Relaxed structures from a DFT study of CH3NH adsorbed on Si-terminated PtSi(011) (axes b < a < c)

They can include metastable forms and reference structures, such as a clean host or a free molecule. Learned potentials proposed many of the starting structures, and made any amorphous part.

A slab (CH4NPt48Si48), relaxed in rev-vdW-DF2 with the first 48 atoms held:
102
Lattice="13.2958 0 0 -5.9615 11.8844 0 0 0 25" pbc="T T F"
Si 6.135 1.099 6
Si 12.101 1.52 6
Si 1.321 4.07 6
Si 7.286 4.491 6
Si -3.494 7.041 6
Si 2.472 7.462 6
Si 4.988 10.012 6
Si -2.342 10.433 6
Pt 3.877 0.831 6.859
Pt 8.06 2.352 6.859
Pt -0.938 3.802 6.859
Pt 3.245 5.323 6.859
Pt 7.544 6.773 6.859
Pt -1.569 8.294 6.859
Pt 2.729 9.744 6.859
Pt 6.912 11.265 6.859
Pt 10.164 0.376 7.21
Pt 1.167 1.826 7.21
Pt 5.35 3.347 7.21
Pt 9.648 4.797 7.21
Pt 0.535 6.318 7.21
Pt 4.834 7.768 7.21
Pt -4.279 9.289 7.21
Pt 0.019 10.739 7.21
Si 7.906 0.108 8.069
Si 10.422 2.658 8.069
Si 3.091 3.079 8.069
Si 5.607 5.629 8.069
Si -1.723 6.051 8.069
Si 0.793 8.601 8.069
Si 6.758 9.022 8.069
Si -4.021 11.572 8.069
Si 4.608 0.151 9.099
Si 7.124 2.701 9.099
Si -0.206 3.122 9.099
Si 2.31 5.672 9.099
Si 8.275 6.093 9.099
Si -2.505 8.643 9.099
Si 3.461 9.065 9.099
Si 5.977 11.615 9.099
Pt 0.567 0.984 9.958
Pt 4.866 2.433 9.958
Pt 9.049 3.955 9.958
Pt 0.051 5.405 9.958
Pt 4.234 6.926 9.958
Pt 8.533 8.376 9.958
Pt -0.58 9.897 9.958
Pt 3.719 11.347 9.958
Pt 6.955 0.472 10.268
Pt 11.176 1.969 10.265
Pt 2.138 3.445 10.264
Pt 6.358 4.932 10.254
Pt -2.673 6.414 10.263
Pt 1.549 7.912 10.264
Pt 5.797 9.389 10.273
Pt -3.265 10.881 10.267
Si 2.846 1.304 11.119
Si 8.947 1.636 11.12
Si -1.969 4.272 11.12
Si 4.128 4.612 11.122
Si 6.505 7.238 11.09
Si -0.682 7.581 11.126
Si 1.701 10.211 11.123
Si 7.79 10.569 11.106
Si -0.423 1.243 12.282
Si 5.539 1.63 12.286
Si 8.057 4.183 12.282
Si 0.721 4.626 12.291
Si 3.249 7.165 12.296
Si 9.22 7.572 12.28
Si -1.579 10.135 12.289
Si 4.406 10.546 12.29
Pt 10.547 0.974 13.044
Pt 5.729 3.936 13.032
Pt 0.918 6.933 13.047
Pt -3.925 9.882 13.043
Pt 0.411 11.332 13.044
Pt 1.554 2.444 13.05
Pt 10.03 5.396 13.054
Pt 5.237 8.358 13.109
Pt 3.575 0.416 13.193
Pt 7.844 1.892 13.201
Pt -1.235 3.403 13.198
Pt 3.028 4.869 13.207
Pt 7.242 6.363 13.156
Pt -1.787 7.845 13.211
Pt 2.458 9.34 13.201
Pt 6.702 10.846 13.204
Si 4.967 6.097 14.131
Si 7.493 8.684 14.112
Si 1.294 0.197 14.151
Si 3.82 2.709 14.167
Si 9.782 3.133 14.16
Si -0.996 5.693 14.178
Si 0.165 9.087 14.16
Si 2.684 11.628 14.171
N 7.77 8.419 15.78
H 7.183 7.719 16.234
H -3.952 9.76 16.159
H -3.546 8.062 16.5
C -4.354 8.815 16.553
H 8.668 8.969 17.607

A slab (CH4NPt48Si48), relaxed in rev-vdW-DF2 with the first 48 atoms held:
102
Lattice="13.2958 0 0 -5.9615 11.8844 0 0 0 25" pbc="T T F"
Si 6.135 1.099 6
Si 12.101 1.52 6
Si 1.321 4.07 6
Si 7.286 4.491 6
Si -3.494 7.041 6
Si 2.472 7.462 6
Si 4.988 10.012 6
Si -2.342 10.433 6
Pt 3.877 0.831 6.859
Pt 8.06 2.352 6.859
Pt -0.938 3.802 6.859
Pt 3.245 5.323 6.859
Pt 7.544 6.773 6.859
Pt -1.569 8.294 6.859
Pt 2.729 9.744 6.859
Pt 6.912 11.265 6.859
Pt 10.164 0.376 7.21
Pt 1.167 1.826 7.21
Pt 5.35 3.347 7.21
Pt 9.648 4.797 7.21
Pt 0.535 6.318 7.21
Pt 4.834 7.768 7.21
Pt -4.279 9.289 7.21
Pt 0.019 10.739 7.21
Si 7.906 0.108 8.069
Si 10.422 2.658 8.069
Si 3.091 3.079 8.069
Si 5.607 5.629 8.069
Si -1.723 6.051 8.069
Si 0.793 8.601 8.069
Si 6.758 9.022 8.069
Si -4.021 11.572 8.069
Si 4.608 0.151 9.099
Si 7.124 2.701 9.099
Si -0.206 3.122 9.099
Si 2.31 5.672 9.099
Si 8.275 6.093 9.099
Si -2.505 8.643 9.099
Si 3.461 9.065 9.099
Si 5.977 11.615 9.099
Pt 0.567 0.984 9.958
Pt 4.866 2.433 9.958
Pt 9.049 3.955 9.958
Pt 0.051 5.405 9.958
Pt 4.234 6.926 9.958
Pt 8.533 8.376 9.958
Pt -0.58 9.897 9.958
Pt 3.719 11.347 9.958
Pt 6.952 0.472 10.264
Pt 11.176 1.968 10.262
Pt 2.14 3.442 10.264
Pt 6.363 4.94 10.265
Pt -2.684 6.419 10.273
Pt 1.548 7.91 10.258
Pt 5.808 9.385 10.267
Pt -3.267 10.882 10.266
Si 2.844 1.3 11.122
Si 8.942 1.64 11.12
Si -1.975 4.271 11.092
Si 4.132 4.608 11.124
Si 6.516 7.24 11.123
Si -0.688 7.595 11.111
Si 1.7 10.214 11.118
Si 7.8 10.549 11.12
Si -0.42 1.212 12.284
Si 5.531 1.648 12.291
Si 8.055 4.186 12.291
Si 0.741 4.606 12.284
Si 3.24 7.165 12.29
Si 9.218 7.57 12.29
Si -1.573 10.144 12.286
Si 4.398 10.55 12.286
Pt 10.55 0.975 13.031
Pt 5.728 3.955 13.044
Pt 0.904 6.923 13.033
Pt 5.226 8.363 13.048
Pt -3.893 9.879 13.045
Pt 0.404 11.347 13.05
Pt 1.544 2.427 13.061
Pt 10.037 5.376 13.093
Pt 3.575 0.426 13.199
Pt 7.836 1.889 13.203
Pt -1.239 3.401 13.172
Pt 3.029 4.871 13.21
Pt 7.266 6.366 13.202
Pt -1.777 7.851 13.213
Pt 2.44 9.337 13.193
Pt 6.7 10.804 13.202
Si 9.769 3.122 14.136
Si -0.997 5.688 14.12
Si 0.153 9.097 14.134
Si 1.302 0.156 14.169
Si 3.817 2.716 14.177
Si 4.977 6.114 14.156
Si 7.499 8.654 14.172
Si 2.68 11.629 14.167
N -0.657 5.568 15.793
H -1.329 3.628 16.246
H -0.18 6.372 16.202
H 0.395 3.89 16.596
C -0.603 4.366 16.617
H -0.86 4.606 17.658

A slab (CH4NPt48Si48), relaxed in rev-vdW-DF2 with the first 48 atoms held:
102
Lattice="13.2958 0 0 -5.9615 11.8844 0 0 0 25" pbc="T T F"
Si 6.135 1.099 6
Si 12.101 1.52 6
Si 1.321 4.07 6
Si 7.286 4.491 6
Si -3.494 7.041 6
Si 2.472 7.462 6
Si 4.988 10.012 6
Si -2.342 10.433 6
Pt 3.877 0.831 6.859
Pt 8.06 2.352 6.859
Pt -0.938 3.802 6.859
Pt 3.245 5.323 6.859
Pt 7.544 6.773 6.859
Pt -1.569 8.294 6.859
Pt 2.729 9.744 6.859
Pt 6.912 11.265 6.859
Pt 10.164 0.376 7.21
Pt 1.167 1.826 7.21
Pt 5.35 3.347 7.21
Pt 9.648 4.797 7.21
Pt 0.535 6.318 7.21
Pt 4.834 7.768 7.21
Pt -4.279 9.289 7.21
Pt 0.019 10.739 7.21
Si 7.906 0.108 8.069
Si 10.422 2.658 8.069
Si 3.091 3.079 8.069
Si 5.607 5.629 8.069
Si -1.723 6.051 8.069
Si 0.793 8.601 8.069
Si 6.758 9.022 8.069
Si -4.021 11.572 8.069
Si 4.608 0.151 9.099
Si 7.124 2.701 9.099
Si -0.206 3.122 9.099
Si 2.31 5.672 9.099
Si 8.275 6.093 9.099
Si -2.505 8.643 9.099
Si 3.461 9.065 9.099
Si 5.977 11.615 9.099
Pt 0.567 0.984 9.958
Pt 4.866 2.433 9.958
Pt 9.049 3.955 9.958
Pt 0.051 5.405 9.958
Pt 4.234 6.926 9.958
Pt 8.533 8.376 9.958
Pt -0.58 9.897 9.958
Pt 3.719 11.347 9.958
Pt 6.951 0.476 10.264
Pt 11.173 1.972 10.268
Pt 2.131 3.438 10.255
Pt 6.367 4.935 10.273
Pt -2.677 6.416 10.265
Pt 1.544 7.915 10.263
Pt 5.802 9.388 10.267
Pt -3.268 10.884 10.264
Si 2.845 1.3 11.122
Si 8.938 1.642 11.123
Si -1.976 4.274 11.12
Si 4.126 4.603 11.09
Si 6.528 7.245 11.106
Si -0.687 7.584 11.12
Si 1.694 10.218 11.126
Si 7.797 10.556 11.12
Si -0.453 1.225 12.286
Si 5.521 1.66 12.296
Si 8.024 4.21 12.29
Si 0.7 4.62 12.282
Si 3.209 7.18 12.28
Si 9.209 7.607 12.282
Si -1.576 10.146 12.292
Si 4.379 10.56 12.289
Pt 10.519 0.991 13.045
Pt 1.523 2.429 13.032
Pt 10.011 5.407 13.044
Pt 5.205 8.35 13.043
Pt 0.397 11.356 13.047
Pt 5.696 3.972 13.108
Pt 0.9 6.928 13.054
Pt -3.9 9.912 13.05
Pt 3.568 0.432 13.207
Pt 7.82 1.927 13.201
Pt -1.252 3.403 13.201
Pt 3.014 4.869 13.156
Pt 7.263 6.397 13.204
Pt -1.793 7.849 13.198
Pt 2.425 9.348 13.212
Pt 6.677 10.809 13.193
Si 3.797 2.717 14.131
Si 4.976 6.135 14.112
Si 1.283 0.172 14.167
Si 9.764 3.155 14.171
Si -1.012 5.692 14.159
Si 7.505 8.672 14.15
Si 0.147 9.09 14.178
Si 2.661 11.65 14.16
N 4.615 6.262 15.78
H 4.246 5.425 16.231
H 5.125 8.263 16.175
H 3.418 7.882 16.493
C 4.448 7.486 16.556
H 4.692 7.301 17.612

A slab (CH4NPt48Si48), relaxed in rev-vdW-DF2 with the first 48 atoms held:
102
Lattice="13.2958 0 0 -5.9615 11.8844 0 0 0 25" pbc="T T F"
Si 6.135 1.099 6
Si 12.101 1.52 6
Si 1.321 4.07 6
Si 7.286 4.491 6
Si -3.494 7.041 6
Si 2.472 7.462 6
Si 4.988 10.012 6
Si -2.342 10.433 6
Pt 3.877 0.831 6.859
Pt 8.06 2.352 6.859
Pt -0.938 3.802 6.859
Pt 3.245 5.323 6.859
Pt 7.544 6.773 6.859
Pt -1.569 8.294 6.859
Pt 2.729 9.744 6.859
Pt 6.912 11.265 6.859
Pt 10.164 0.376 7.21
Pt 1.167 1.826 7.21
Pt 5.35 3.347 7.21
Pt 9.648 4.797 7.21
Pt 0.535 6.318 7.21
Pt 4.834 7.768 7.21
Pt -4.279 9.289 7.21
Pt 0.019 10.739 7.21
Si 7.906 0.108 8.069
Si 10.422 2.658 8.069
Si 3.091 3.079 8.069
Si 5.607 5.629 8.069
Si -1.723 6.051 8.069
Si 0.793 8.601 8.069
Si 6.758 9.022 8.069
Si -4.021 11.572 8.069
Si 4.608 0.151 9.099
Si 7.124 2.701 9.099
Si -0.206 3.122 9.099
Si 2.31 5.672 9.099
Si 8.275 6.093 9.099
Si -2.505 8.643 9.099
Si 3.461 9.065 9.099
Si 5.977 11.615 9.099
Pt 0.567 0.984 9.958
Pt 4.866 2.433 9.958
Pt 9.049 3.955 9.958
Pt 0.051 5.405 9.958
Pt 4.234 6.926 9.958
Pt 8.533 8.376 9.958
Pt -0.58 9.897 9.958
Pt 3.719 11.347 9.958
Pt 6.956 0.472 10.263
Pt 11.178 1.97 10.264
Pt 2.13 3.447 10.273
Pt 6.364 4.939 10.267
Pt -2.674 6.414 10.268
Pt 1.547 7.912 10.265
Pt 5.806 9.387 10.264
Pt -3.27 10.874 10.255
Si 2.838 1.296 11.09
Si 8.947 1.639 11.126
Si -1.966 4.269 11.123
Si 4.123 4.627 11.106
Si 6.514 7.246 11.119
Si -0.682 7.578 11.12
Si 1.698 10.214 11.12
Si 7.795 10.554 11.121
Si -0.418 1.222 12.296
Si 5.553 1.63 12.28
Si 8.049 4.193 12.289
Si 0.738 4.604 12.29
Si 3.244 7.185 12.282
Si 9.206 7.572 12.286
Si -1.572 10.125 12.282
Si 4.388 10.568 12.292
Pt 10.546 0.99 13.047
Pt 5.704 3.939 13.043
Pt 10.039 5.39 13.044
Pt 0.918 6.916 13.044
Pt -3.9 9.878 13.032
Pt 1.569 2.416 13.108
Pt 5.221 8.387 13.05
Pt 0.401 11.339 13.054
Pt 3.575 0.421 13.157
Pt 7.842 1.903 13.212
Pt -1.21 3.398 13.202
Pt 3.035 4.904 13.204
Pt 7.242 6.358 13.193
Pt -1.785 7.834 13.201
Pt 2.432 9.345 13.198
Pt 6.695 10.811 13.207
Si 1.299 0.155 14.131
Si 3.825 2.742 14.112
Si 9.794 3.145 14.16
Si -0.983 5.686 14.171
Si 4.96 6.139 14.151
Si 7.487 8.652 14.166
Si 0.153 9.076 14.16
Si 2.671 11.635 14.178
N 4.099 2.481 15.782
H 3.516 1.776 16.234
H 5.67 3.825 16.156
H 6.075 2.132 16.514
C 5.266 2.884 16.556
H 4.987 3.047 17.608
